Relaxed structures from a DFT study of interstitial Si at the Si core of the basal 90° Shockley partial in SiC (P63mc)

They can include metastable forms and reference structures, such as a clean host or a free molecule. Learned potentials proposed many of the starting structures, and made any amorphous part.

The defect in the dipole's cell (C448Si449, charge -1, net moment 1 μB), relaxed in r2SCAN:
897
Lattice="19.5527 -20.1928 -1.5565 17.7566 20.1928 1.5522 0 0 12.3107" pbc="T T T"
Si 8.972 -2.386 -0.183
C 8.887 -5.502 -0.064
C 17.597 -17.959 -0.014
Si 19.382 -17.34 -0.009
C 19.464 -15.447 -0.011
Si 15.956 -14.779 -0.017
Si 21.25 -14.826 -0.011
C 15.981 -12.891 -0.015
C 21.287 -12.925 -0.012
Si 14.215 -12.262 -0.017
Si 19.516 -12.288 -0.011
Si 24.854 -12.319 -0.017
C 14.207 -10.39 -0.016
C 19.519 -10.398 -0.01
C 24.862 -10.412 -0.011
Si 12.43 -9.784 -0.02
Si 17.742 -9.764 -0.01
Si 23.074 -9.776 -0.008
Si 28.436 -9.773 -0.013
C 12.409 -7.911 -0.022
C 17.713 -7.873 -0.008
C 23.052 -7.879 -0.003
C 28.444 -7.851 -0.007
Si 8.881 -7.351 -0.039
Si 14.168 -7.279 -0.012
Si 19.482 -7.245 -0.004
Si 24.83 -7.249 -0.002
Si 30.228 -7.197 -0.008
C 14.124 -5.402 -0.006
C 19.421 -5.356 0.001
C 24.781 -5.369 0.004
C 30.252 -5.269 -0.006
Si 10.641 -4.885 -0.018
Si 26.618 -4.857 0.02
Si 5.408 -4.813 -0.022
Si 15.868 -4.747 0
Si 21.186 -4.714 0.004
Si 32.078 -4.677 -0.004
C 10.649 -3.055 -0.006
C 5.492 -2.927 -0.018
C 15.764 -2.856 0.011
C 21.055 -2.818 0.01
C 32.173 -2.78 -0.009
Si 13.983 -2.252 0.01
Si 3.792 -2.239 0.011
Si 19.246 -2.2 0.011
Si 24.414 -2.056 0.025
Si 30.381 -2.061 0.011
C 13.781 -0.365 0.035
C 19.039 -0.314 0.021
C 36.021 -0.3 -0.007
C 24.318 -0.192 0.049
C 30.84 -0.201 -0.017
Si 17.234 0.311 0.025
Si 22.524 0.381 0.03
Si 26.537 -2.661 0.067
C 4.058 -0.347 0.072
Si 5.934 0.242 0.123
Si 11.989 0.229 0.076
C 28.289 -0.129 1.071
Si 9.405 0.204 1.204
C 8.071 -3.028 1.364
C 8.97 2.094 1.416
C 20.243 -17.98 1.534
C 22.126 -15.469 1.53
C 16.816 -15.426 1.523
Si 23.924 -14.856 1.524
Si 18.592 -14.807 1.526
C 13.334 -12.867 1.521
C 18.628 -12.911 1.527
C 23.956 -12.947 1.524
Si 16.862 -12.276 1.525
Si 22.18 -12.303 1.529
C 11.551 -10.402 1.519
C 16.861 -10.394 1.527
C 22.187 -10.407 1.533
C 27.542 -10.422 1.527
Si 9.773 -9.803 1.514
Si 15.085 -9.77 1.525
Si 20.405 -9.767 1.531
Si 25.759 -9.771 1.531
C 9.763 -7.938 1.507
C 15.059 -7.888 1.526
C 20.38 -7.869 1.535
C 25.757 -7.858 1.537
Si 11.527 -7.321 1.523
Si 16.82 -7.255 1.532
Si 22.156 -7.238 1.536
C 6.255 -5.456 1.514
C 11.505 -5.461 1.53
C 16.763 -5.371 1.538
C 22.099 -5.345 1.542
Si 8.027 -4.876 1.456
Si 13.237 -4.784 1.532
Si 18.517 -4.727 1.542
Si 23.875 -4.692 1.542
C 2.892 -2.872 1.542
C 13.162 -2.894 1.547
Si 6.372 -2.359 1.527
Si 11.392 -2.309 1.529
Si 33.131 -2.166 1.532
C 33.414 -0.275 1.527
Si 35.19 0.339 1.538
Si 29.972 0.481 1.471
C 24.986 2.297 1.548
C 30.123 2.368 1.525
Si 5.186 2.794 1.545
Si 10.755 2.756 1.519
Si 26.724 2.917 1.526
Si 31.888 2.93 1.528
C 5.253 4.692 1.537
C 10.691 4.657 1.534
C 16.07 4.713 1.547
C 21.401 4.75 1.546
C 26.69 4.81 1.528
C 31.945 4.812 1.531
Si 7.06 5.303 1.511
Si 12.473 5.315 1.543
Si 17.841 5.355 1.546
Si 23.159 5.391 1.541
Si 28.435 5.468 1.529
C 7.08 7.221 1.529
C 12.447 7.224 1.544
C 17.8 7.251 1.544
C 23.123 7.276 1.537
C 28.429 7.333 1.532
Si 10.658 7.85 1.541
Si 16.015 7.871 1.545
Si 21.346 7.883 1.541
Si 26.655 7.919 1.531
C 10.662 9.765 1.545
C 16.008 9.766 1.545
C 21.331 9.763 1.54
C 26.645 9.781 1.529
Si 14.23 10.405 1.546
Si 19.56 10.395 1.543
Si 24.869 10.383 1.534
C 14.252 12.312 1.549
C 19.573 12.286 1.545
C 24.865 12.252 1.532
Si 16.04 12.932 1.548
Si 21.348 12.897 1.541
C 21.39 14.78 1.543
Si 27.559 -7.23 1.556
C 27.567 -5.345 1.581
Si 29.364 -4.628 1.559
C 18.396 -2.834 1.551
C 23.692 -2.793 1.584
C 29.472 -2.719 1.596
Si 16.6 -2.216 1.553
Si 21.891 -2.184 1.572
C 11.153 -0.42 1.596
C 1.352 -0.317 1.551
C 16.385 -0.33 1.572
C 21.687 -0.295 1.558
Si 3.156 0.301 1.568
Si 14.567 0.285 1.592
Si 19.892 0.327 1.558
Si 25.244 0.419 1.602
C 3.36 2.192 1.551
C 14.383 2.178 1.556
C 19.729 2.221 1.552
Si 16.155 2.822 1.553
Si 21.478 2.866 1.552
C 16.097 14.825 1.551
Si 17.892 15.45 1.55
C 18.01 17.346 1.556
Si 16.261 17.997 1.553
Si 27.684 -1.867 1.734
C 6.746 -0.524 1.76
C 27.015 -0.112 1.949
C 8.277 -0.528 2.473
Si 8.806 -2.357 2.907
Si 8.881 -7.338 3.041
C 8.876 -5.478 3.019
Si 10.614 -4.829 3.05
C 30.796 -0.222 2.999
Si 32.561 0.372 3.046
Si 7.945 2.717 2.974
C 7.958 4.638 3.028
C 17.583 -17.961 3.062
Si 19.373 -17.341 3.068
C 19.459 -15.449 3.066
Si 15.954 -14.78 3.061
Si 21.246 -14.826 3.067
C 15.98 -12.894 3.063
C 21.284 -12.926 3.067
Si 14.213 -12.269 3.062
Si 19.513 -12.289 3.067
Si 24.856 -12.32 3.062
C 14.208 -10.396 3.063
C 19.518 -10.399 3.07
C 24.865 -10.412 3.069
Si 12.433 -9.789 3.058
Si 17.741 -9.766 3.068
Si 23.082 -9.765 3.07
Si 28.438 -9.778 3.073
C 12.416 -7.921 3.057
C 17.713 -7.874 3.071
C 23.068 -7.858 3.074
C 28.452 -7.866 3.089
Si 14.17 -7.28 3.063
Si 19.482 -7.244 3.074
Si 24.852 -7.211 3.073
Si 30.235 -7.208 3.082
C 14.126 -5.404 3.067
C 19.422 -5.356 3.081
C 24.816 -5.306 3.078
C 30.263 -5.293 3.093
Si 5.409 -4.819 3.064
Si 15.867 -4.745 3.077
Si 21.186 -4.713 3.084
Si 32.085 -4.688 3.079
Si 26.617 -4.643 3.09
C 5.497 -2.941 3.073
C 10.571 -2.935 3.059
C 15.76 -2.852 3.088
C 21.044 -2.82 3.106
C 26.54 -2.759 3.142
C 32.202 -2.79 3.089
Si 3.787 -2.249 3.081
Si 13.973 -2.246 3.092
Si 19.244 -2.201 3.096
Si 24.663 -2.145 3.084
Si 30.428 -2.099 3.082
C 3.975 -0.351 3.111
C 13.693 -0.364 3.147
C 19.045 -0.315 3.094
C 24.343 -0.265 3.095
C 36.025 -0.301 3.085
Si 5.767 0.239 3.148
Si 0.516 0.321 3.098
Si 17.246 0.311 3.099
Si 22.544 0.344 3.089
C 6.073 2.128 3.069
C 11.663 2.12 3.09
C 17.072 2.205 3.09
C 22.371 2.24 3.085
C 32.722 2.268 3.065
C 27.563 2.432 3.131
Si 2.494 2.829 3.094
Si 13.454 2.783 3.095
Si 18.83 2.841 3.088
Si 24.109 2.896 3.082
Si 34.495 2.876 3.072
Si 29.3 3.025 3.069
C 13.38 4.68 3.084
C 18.744 4.73 3.084
C 24.046 4.78 3.079
C 29.316 4.877 3.067
Si 9.762 5.276 3.068
Si 15.16 5.336 3.086
Si 20.506 5.372 3.082
Si 25.798 5.43 3.064
Si 31.082 5.453 3.069
C 9.762 7.202 3.078
C 15.125 7.239 3.084
C 20.465 7.261 3.08
C 25.776 7.305 3.067
Si 7.981 7.855 3.072
Si 13.336 7.861 3.084
Si 18.686 7.877 3.082
Si 24 7.898 3.072
Si 29.315 7.927 3.071
C 13.334 9.767 3.085
C 18.674 9.765 3.082
C 23.986 9.768 3.073
Si 11.554 10.419 3.084
Si 16.9 10.4 3.084
Si 22.213 10.388 3.078
C 11.569 12.343 3.089
C 16.92 12.298 3.086
C 22.217 12.269 3.079
Si 18.7 12.918 3.084
Si 23.989 12.868 3.071
Si 13.365 12.956 3.088
C 18.755 14.807 3.087
C 13.412 14.855 3.09
Si 20.539 15.427 3.084
Si 15.223 15.47 3.09
C 15.341 17.366 3.092
Si 18.915 17.979 3.095
Si 11.818 0.22 3.192
Si 27.72 0.603 3.475
Si 8.34 0.213 4.295
Si 29.922 0.528 4.446
C 8.057 -3.007 4.497
C 8.799 2.079 4.505
C 20.236 -17.979 4.606
C 22.124 -15.468 4.604
C 16.81 -15.432 4.601
Si 23.923 -14.854 4.599
Si 18.588 -14.81 4.605
C 13.328 -12.88 4.599
C 18.625 -12.913 4.606
C 23.955 -12.945 4.6
Si 16.859 -12.279 4.604
Si 22.18 -12.3 4.605
C 11.551 -10.402 4.596
C 16.859 -10.396 4.606
C 22.189 -10.401 4.609
C 27.539 -10.424 4.605
Si 9.773 -9.804 4.589
Si 15.084 -9.77 4.603
Si 20.408 -9.763 4.608
Si 25.761 -9.762 4.607
C 9.764 -7.941 4.579
C 15.058 -7.887 4.604
C 20.387 -7.864 4.612
C 25.759 -7.842 4.613
Si 11.526 -7.319 4.587
Si 16.819 -7.254 4.609
Si 22.165 -7.228 4.613
Si 27.55 -7.196 4.619
C 6.256 -5.462 4.596
C 11.503 -5.455 4.583
C 16.762 -5.37 4.615
C 22.113 -5.333 4.62
C 27.541 -5.278 4.632
Si 8.019 -4.867 4.555
Si 13.243 -4.795 4.606
Si 18.516 -4.727 4.62
Si 23.894 -4.678 4.621
Si 29.337 -4.608 4.615
C 2.895 -2.866 4.622
C 13.175 -2.916 4.619
C 18.391 -2.835 4.63
C 23.782 -2.78 4.637
C 29.341 -2.632 4.615
Si 11.411 -2.363 4.63
Si 6.376 -2.3 4.609
Si 16.599 -2.216 4.628
Si 21.936 -2.178 4.632
Si 33.138 -2.169 4.612
C 1.367 -0.318 4.647
C 16.397 -0.33 4.634
C 21.691 -0.295 4.628
C 33.365 -0.275 4.602
Si 14.592 0.288 4.647
Si 19.893 0.325 4.629
Si 35.162 0.34 4.615
C 3.374 2.186 4.636
C 14.398 2.181 4.628
C 19.726 2.219 4.625
C 24.968 2.286 4.636
C 30.138 2.382 4.597
Si 10.685 2.684 4.602
Si 5.207 2.779 4.63
Si 16.163 2.825 4.627
Si 21.475 2.859 4.62
Si 31.892 2.933 4.603
Si 26.673 3.01 4.633
C 10.658 4.617 4.614
C 5.26 4.682 4.617
C 16.074 4.714 4.624
C 21.4 4.747 4.618
C 31.944 4.811 4.608
C 26.663 4.863 4.623
Si 7.067 5.289 4.59
Si 12.456 5.294 4.62
Si 17.844 5.356 4.623
Si 23.15 5.407 4.608
Si 28.433 5.463 4.61
C 7.082 7.214 4.607
C 12.44 7.212 4.621
C 17.802 7.251 4.621
C 23.119 7.286 4.61
C 28.43 7.33 4.612
Si 10.657 7.849 4.618
Si 16.017 7.871 4.622
Si 21.344 7.887 4.616
Si 26.653 7.919 4.606
C 10.664 9.763 4.622
C 16.009 9.765 4.622
C 21.329 9.766 4.617
C 26.644 9.78 4.604
Si 14.231 10.406 4.623
Si 19.559 10.395 4.62
Si 24.868 10.386 4.61
C 14.253 12.312 4.625
C 19.572 12.286 4.622
C 24.866 12.257 4.609
Si 16.041 12.932 4.625
Si 21.346 12.897 4.619
C 16.098 14.826 4.628
C 21.389 14.778 4.621
Si 17.893 15.451 4.627
C 18.012 17.348 4.634
Si 16.262 17.997 4.632
Si 27.352 -2.08 4.664
C 6.595 -0.404 4.689
Si 3.184 0.296 4.67
Si 25.086 0.377 4.671
C 11.022 -0.533 4.841
C 26.84 -0.243 4.829
C 9.481 -0.555 5.516
Si 8.972 -2.386 5.972
C 17.584 -17.963 6.136
Si 19.375 -17.343 6.144
C 19.46 -15.45 6.143
Si 15.944 -14.791 6.139
Si 21.247 -14.827 6.144
C 15.974 -12.9 6.141
C 21.286 -12.925 6.144
Si 14.209 -12.27 6.138
Si 19.515 -12.289 6.143
Si 24.855 -12.316 6.138
C 14.205 -10.396 6.139
C 19.52 -10.397 6.145
C 24.865 -10.406 6.145
Si 12.43 -9.784 6.135
Si 17.742 -9.764 6.144
Si 23.083 -9.76 6.147
Si 28.435 -9.772 6.143
C 12.409 -7.91 6.134
C 17.716 -7.872 6.147
Si 8.881 -7.352 6.117
Si 14.167 -7.278 6.143
Si 30.236 -7.21 6.142
C 8.887 -5.503 6.091
C 14.123 -5.402 6.149
C 30.265 -5.294 6.14
Si 10.641 -4.885 6.137
Si 5.408 -4.813 6.134
Si 32.083 -4.687 6.146
C 10.649 -3.055 6.15
C 5.492 -2.927 6.137
C 32.172 -2.782 6.139
Si 30.381 -2.104 6.124
C 30.654 -0.211 6.069
Si 32.491 0.375 6.115
C 11.69 2.121 6.146
C 32.705 2.262 6.143
Si 7.956 2.72 6.093
Si 24.067 2.938 6.149
Si 29.279 2.966 6.144
C 7.962 4.64 6.128
C 24.029 4.811 6.146
C 29.302 4.838 6.149
Si 9.763 5.28 6.148
Si 31.071 5.434 6.148
Si 25.777 5.471 6.146
C 25.767 7.332 6.147
Si 29.314 7.929 6.149
Si 23.99 12.866 6.15
C 23.071 -7.852 6.152
C 28.447 -7.85 6.151
Si 19.485 -7.242 6.151
Si 24.856 -7.206 6.153
C 19.425 -5.353 6.157
C 24.823 -5.3 6.163
Si 15.867 -4.746 6.155
Si 21.191 -4.709 6.159
Si 26.618 -4.638 6.177
C 15.761 -2.855 6.165
C 21.063 -2.816 6.165
C 26.552 -2.712 6.22
Si 13.981 -2.252 6.165
Si 3.792 -2.239 6.167
Si 19.25 -2.199 6.165
Si 24.636 -2.124 6.196
C 13.781 -0.365 6.19
C 4.06 -0.348 6.228
C 19.038 -0.313 6.17
C 24.267 -0.259 6.212
C 36.005 -0.301 6.155
Si 11.989 0.229 6.231
Si 0.498 0.323 6.17
Si 17.234 0.311 6.177
Si 22.503 0.346 6.184
C 6.104 2.137 6.185
C 17.068 2.205 6.169
C 22.349 2.245 6.163
C 27.52 2.402 6.176
Si 2.489 2.831 6.167
Si 13.467 2.794 6.158
Si 18.829 2.84 6.165
Si 34.485 2.87 6.151
C 13.385 4.687 6.16
C 18.744 4.729 6.161
Si 15.164 5.338 6.161
Si 20.507 5.37 6.158
C 9.762 7.205 6.155
C 15.127 7.239 6.161
C 20.466 7.261 6.157
Si 7.979 7.855 6.15
Si 13.338 7.859 6.159
Si 18.687 7.877 6.16
Si 23.992 7.908 6.15
C 13.338 9.763 6.161
C 18.674 9.765 6.16
C 23.981 9.775 6.15
Si 11.558 10.411 6.162
Si 16.9 10.4 6.162
Si 22.21 10.391 6.155
C 11.579 12.327 6.168
C 16.92 12.298 6.164
C 22.216 12.271 6.157
Si 18.7 12.919 6.162
Si 13.37 12.95 6.167
C 13.421 14.849 6.17
C 18.755 14.809 6.165
Si 20.54 15.43 6.163
Si 15.226 15.469 6.168
C 15.346 17.367 6.173
Si 18.918 17.98 6.176
Si 5.935 0.241 6.279
Si 27.212 0.584 6.4
Si 9.405 0.204 7.36
C 8.071 -3.028 7.519
Si 8.028 -4.877 7.612
C 8.97 2.094 7.571
C 20.24 -17.98 7.685
C 22.125 -15.469 7.684
C 16.815 -15.428 7.677
Si 23.924 -14.855 7.678
Si 18.591 -14.807 7.68
C 13.329 -12.875 7.676
C 18.627 -12.911 7.681
C 23.955 -12.946 7.678
Si 16.861 -12.277 7.678
Si 22.181 -12.299 7.682
C 11.551 -10.4 7.674
C 16.86 -10.394 7.68
C 22.19 -10.399 7.685
C 27.54 -10.423 7.679
Si 9.773 -9.802 7.672
Si 15.085 -9.77 7.678
Si 20.408 -9.763 7.685
Si 25.761 -9.762 7.684
C 9.763 -7.938 7.663
C 15.059 -7.888 7.68
C 20.386 -7.865 7.689
C 25.761 -7.841 7.691
Si 11.527 -7.321 7.679
Si 16.819 -7.254 7.686
Si 22.163 -7.229 7.692
Si 27.553 -7.201 7.689
C 6.255 -5.456 7.67
C 11.504 -5.461 7.685
C 16.763 -5.37 7.692
C 22.108 -5.336 7.698
C 27.56 -5.286 7.695
Si 13.237 -4.784 7.688
Si 18.517 -4.725 7.696
Si 23.884 -4.681 7.7
Si 29.386 -4.658 7.69
C 2.892 -2.872 7.698
C 13.161 -2.894 7.703
C 18.392 -2.833 7.701
C 23.751 -2.793 7.707
C 29.459 -2.757 7.683
Si 6.373 -2.359 7.682
Si 11.392 -2.309 7.685
Si 16.598 -2.215 7.706
Si 21.917 -2.176 7.705
Si 33.12 -2.169 7.681
Si 27.651 -2.113 7.665
C 1.351 -0.318 7.705
C 16.386 -0.329 7.726
C 21.659 -0.294 7.713
C 28.187 -0.25 7.709
C 33.331 -0.273 7.669
Si 3.156 0.301 7.723
Si 14.568 0.286 7.747
Si 19.878 0.327 7.711
Si 35.149 0.34 7.686
Si 29.92 0.41 7.666
Si 25.114 0.561 7.717
C 3.359 2.191 7.706
C 14.383 2.179 7.711
C 19.722 2.221 7.706
C 30.093 2.298 7.679
C 24.911 2.417 7.701
Si 5.186 2.793 7.7
Si 10.755 2.756 7.674
Si 16.157 2.822 7.708
Si 21.47 2.864 7.704
Si 31.865 2.9 7.684
Si 26.65 3.062 7.687
C 5.253 4.692 7.692
C 10.691 4.657 7.689
C 16.071 4.713 7.702
C 21.397 4.75 7.699
C 31.927 4.787 7.688
C 26.661 4.899 7.687
Si 7.059 5.302 7.666
Si 12.473 5.315 7.698
Si 17.843 5.354 7.701
Si 23.147 5.408 7.695
Si 28.433 5.473 7.684
C 7.079 7.221 7.685
C 12.448 7.224 7.699
C 17.802 7.25 7.699
C 23.119 7.288 7.692
C 28.431 7.337 7.686
Si 10.658 7.85 7.696
Si 16.017 7.87 7.7
Si 21.343 7.888 7.695
Si 26.652 7.927 7.687
C 10.662 9.765 7.7
C 16.01 9.765 7.701
C 21.328 9.767 7.695
C 26.645 9.786 7.684
Si 14.232 10.403 7.702
Si 19.558 10.396 7.698
Si 24.866 10.385 7.689
C 14.254 12.309 7.705
C 19.572 12.287 7.7
C 24.864 12.253 7.687
Si 16.041 12.931 7.704
Si 21.346 12.899 7.696
C 16.098 14.826 7.707
C 21.39 14.781 7.698
Si 17.893 15.451 7.706
C 18.01 17.348 7.712
Si 16.261 17.997 7.709
C 11.153 -0.42 7.752
C 6.747 -0.524 7.915
C 8.277 -0.528 8.629
Si 27.203 0.61 8.997
C 26.563 -2.699 9.118
Si 8.806 -2.358 9.063
Si 7.945 2.717 9.129
C 17.59 -17.959 9.215
Si 19.376 -17.34 9.221
C 19.461 -15.447 9.219
Si 15.964 -14.77 9.217
Si 21.247 -14.825 9.22
C 15.985 -12.886 9.218
C 21.285 -12.925 9.219
Si 14.215 -12.266 9.215
Si 19.515 -12.288 9.22
Si 24.856 -12.319 9.215
C 14.209 -10.395 9.216
C 19.519 -10.397 9.222
C 24.865 -10.411 9.221
Si 12.433 -9.788 9.214
Si 17.741 -9.764 9.221
Si 23.083 -9.763 9.225
Si 28.438 -9.777 9.217
C 12.416 -7.92 9.212
C 17.713 -7.873 9.224
C 23.071 -7.853 9.23
C 28.452 -7.863 9.219
Si 8.881 -7.338 9.198
Si 14.17 -7.28 9.218
Si 19.482 -7.243 9.228
Si 24.856 -7.206 9.232
Si 30.236 -7.209 9.232
C 8.876 -5.478 9.175
C 14.127 -5.403 9.222
C 19.421 -5.355 9.234
C 24.823 -5.292 9.237
C 30.265 -5.292 9.241
Si 5.409 -4.819 9.22
Si 10.615 -4.829 9.205
Si 15.867 -4.744 9.231
Si 21.185 -4.711 9.237
Si 32.086 -4.687 9.231
Si 26.621 -4.632 9.215
C 5.497 -2.941 9.229
C 10.572 -2.935 9.215
C 15.76 -2.851 9.242
C 21.041 -2.818 9.234
C 32.194 -2.786 9.226
Si 3.787 -2.249 9.236
Si 13.973 -2.246 9.247
Si 19.241 -2.199 9.24
Si 24.632 -2.117 9.218
Si 30.424 -2.099 9.223
C 24.273 -0.253 9.232
C 36.012 -0.3 9.224
C 30.72 -0.21 9.224
Si 0.51 0.321 9.245
Si 22.504 0.349 9.243
Si 32.526 0.377 9.227
C 6.073 2.128 9.224
C 11.664 2.12 9.245
C 17.071 2.206 9.247
C 22.348 2.248 9.247
C 32.721 2.267 9.219
C 27.525 2.422 9.198
Si 2.493 2.828 9.247
Si 18.828 2.843 9.245
Si 34.495 2.874 9.226
Si 29.288 2.983 9.214
C 7.958 4.638 9.184
C 13.38 4.68 9.24
C 18.744 4.731 9.241
C 24.03 4.813 9.246
C 29.304 4.85 9.218
Si 9.762 5.276 9.223
Si 15.161 5.335 9.242
Si 20.506 5.373 9.239
Si 31.075 5.441 9.227
Si 25.778 5.471 9.231
C 9.761 7.203 9.233
C 15.126 7.238 9.24
C 20.466 7.263 9.236
C 25.768 7.332 9.228
Si 7.979 7.855 9.226
Si 13.337 7.86 9.24
Si 18.686 7.878 9.238
Si 23.992 7.908 9.233
Si 29.315 7.931 9.225
C 13.336 9.766 9.241
C 18.674 9.765 9.238
C 23.981 9.774 9.23
Si 11.556 10.416 9.24
Si 16.9 10.4 9.24
Si 22.21 10.392 9.234
C 11.574 12.339 9.243
C 16.92 12.298 9.242
C 22.216 12.272 9.234
Si 18.7 12.918 9.24
Si 23.989 12.869 9.227
Si 13.368 12.954 9.243
C 18.755 14.808 9.243
C 13.414 14.854 9.244
Si 20.539 15.427 9.24
Si 15.222 15.471 9.244
C 15.334 17.371 9.244
C 3.976 -0.351 9.265
C 13.694 -0.364 9.303
C 19.041 -0.313 9.253
Si 5.768 0.239 9.302
Si 11.819 0.22 9.347
Si 17.244 0.312 9.256
Si 13.455 2.783 9.25
Si 24.067 2.94 9.252
Si 18.915 17.979 9.251
Si 8.34 0.213 10.451
Si 27.504 -1.988 10.564
C 26.863 -0.194 10.601
Si 9.774 -9.804 10.746
C 9.764 -7.941 10.736
Si 11.526 -7.319 10.742
C 11.503 -5.455 10.738
C 27.552 -5.318 10.742
Si 8.019 -4.867 10.711
C 8.057 -3.007 10.653
C 23.714 -2.779 10.75
C 29.396 -2.615 10.729
C 8.799 2.079 10.66
C 30.18 2.429 10.748
Si 26.674 3.011 10.749
Si 7.067 5.29 10.745
C 20.24 -17.978 10.761
C 22.125 -15.467 10.759
C 16.822 -15.422 10.756
Si 23.923 -14.854 10.753
Si 18.595 -14.805 10.76
C 13.334 -12.865 10.755
C 18.63 -12.909 10.76
C 23.955 -12.946 10.754
Si 16.864 -12.273 10.759
Si 22.18 -12.302 10.757
C 11.551 -10.402 10.752
C 16.861 -10.391 10.76
C 22.187 -10.406 10.759
C 27.541 -10.423 10.756
Si 15.085 -9.768 10.757
Si 20.406 -9.766 10.762
Si 25.759 -9.769 10.76
C 15.058 -7.886 10.759
C 20.382 -7.867 10.765
C 25.758 -7.854 10.766
Si 16.819 -7.254 10.764
Si 22.159 -7.235 10.77
Si 27.555 -7.221 10.75
C 6.256 -5.462 10.752
C 16.762 -5.37 10.77
C 22.105 -5.339 10.774
Si 13.243 -4.795 10.762
Si 18.516 -4.727 10.774
Si 23.882 -4.684 10.78
Si 29.339 -4.603 10.766
C 2.894 -2.866 10.777
C 13.176 -2.916 10.774
C 18.395 -2.834 10.781
Si 11.411 -2.363 10.785
Si 6.376 -2.3 10.765
Si 16.601 -2.216 10.782
Si 21.897 -2.177 10.765
Si 33.131 -2.165 10.769
C 6.595 -0.404 10.844
C 1.365 -0.317 10.795
C 16.398 -0.33 10.792
C 21.686 -0.289 10.798
C 33.386 -0.273 10.75
Si 3.183 0.296 10.822
Si 14.592 0.288 10.804
Si 19.888 0.329 10.794
Si 35.174 0.341 10.763
Si 25.098 0.391 10.776
Si 30.028 0.568 10.801
C 3.373 2.186 10.789
C 14.398 2.181 10.785
C 19.722 2.222 10.787
C 24.968 2.294 10.767
Si 10.685 2.684 10.758
Si 5.206 2.779 10.784
Si 16.163 2.825 10.784
Si 21.469 2.868 10.785
Si 31.922 2.958 10.759
C 10.658 4.617 10.769
C 5.26 4.682 10.772
C 16.075 4.715 10.78
C 21.397 4.753 10.779
C 31.959 4.83 10.765
C 26.665 4.865 10.755
Si 12.456 5.295 10.775
Si 17.844 5.356 10.779
Si 23.15 5.408 10.783
Si 28.433 5.467 10.759
C 7.082 7.214 10.762
C 12.44 7.213 10.776
C 17.802 7.252 10.777
C 23.119 7.287 10.776
C 28.43 7.333 10.762
Si 10.657 7.85 10.773
Si 16.017 7.871 10.778
Si 21.344 7.887 10.776
Si 26.653 7.92 10.767
C 10.664 9.764 10.777
C 16.009 9.766 10.778
C 21.329 9.766 10.773
C 26.644 9.781 10.764
Si 14.231 10.406 10.779
Si 19.559 10.396 10.777
Si 24.868 10.386 10.767
C 14.252 12.313 10.782
C 19.572 12.286 10.778
C 24.866 12.257 10.765
Si 16.04 12.933 10.781
Si 21.346 12.897 10.775
C 16.096 14.827 10.783
C 21.389 14.778 10.777
Si 17.892 15.452 10.783
C 18.008 17.35 10.788
Si 16.256 17.997 10.786
C 11.022 -0.533 10.996
C 9.481 -0.555 11.672
Si 27.972 0.618 11.786
C 27.566 2.398 12.235
Si 7.956 2.72 12.248
Si 0.506 0.323 12.322
Si 32.587 0.378 12.302
C 6.103 2.137 12.34
C 11.69 2.121 12.301
C 17.068 2.205 12.327
C 22.357 2.261 12.323
C 32.734 2.276 12.302
Si 2.491 2.832 12.322
Si 13.467 2.794 12.314
Si 18.828 2.841 12.325
Si 24.106 2.895 12.322
Si 34.503 2.88 12.309
Si 29.308 3.027 12.287
C 7.962 4.641 12.283
C 13.385 4.687 12.315
C 18.743 4.73 12.32
C 24.046 4.78 12.313
C 29.317 4.878 12.3
Si 9.763 5.28 12.303
Si 15.163 5.339 12.316
Si 20.505 5.371 12.318
Si 25.797 5.434 12.312
Si 31.086 5.455 12.303
C 9.763 7.205 12.31
C 15.126 7.24 12.316
C 20.465 7.261 12.314
C 25.775 7.308 12.308
Si 7.98 7.855 12.304
Si 13.337 7.86 12.314
Si 18.686 7.877 12.316
Si 23.999 7.9 12.311
Si 29.315 7.928 12.304
C 13.335 9.766 12.316
C 18.673 9.765 12.316
C 23.985 9.769 12.307
Si 11.556 10.415 12.318
Si 16.9 10.4 12.317
Si 22.213 10.388 12.311
C 11.573 12.335 12.325
C 16.919 12.299 12.319
C 22.217 12.269 12.312
Si 18.7 12.918 12.318
Si 23.99 12.866 12.306
Si 13.367 12.955 12.322
C 18.755 14.809 12.32
C 13.416 14.854 12.326
Si 20.539 15.429 12.319
Si 15.223 15.47 12.324
C 15.34 17.368 12.326
Si 18.916 17.98 12.33
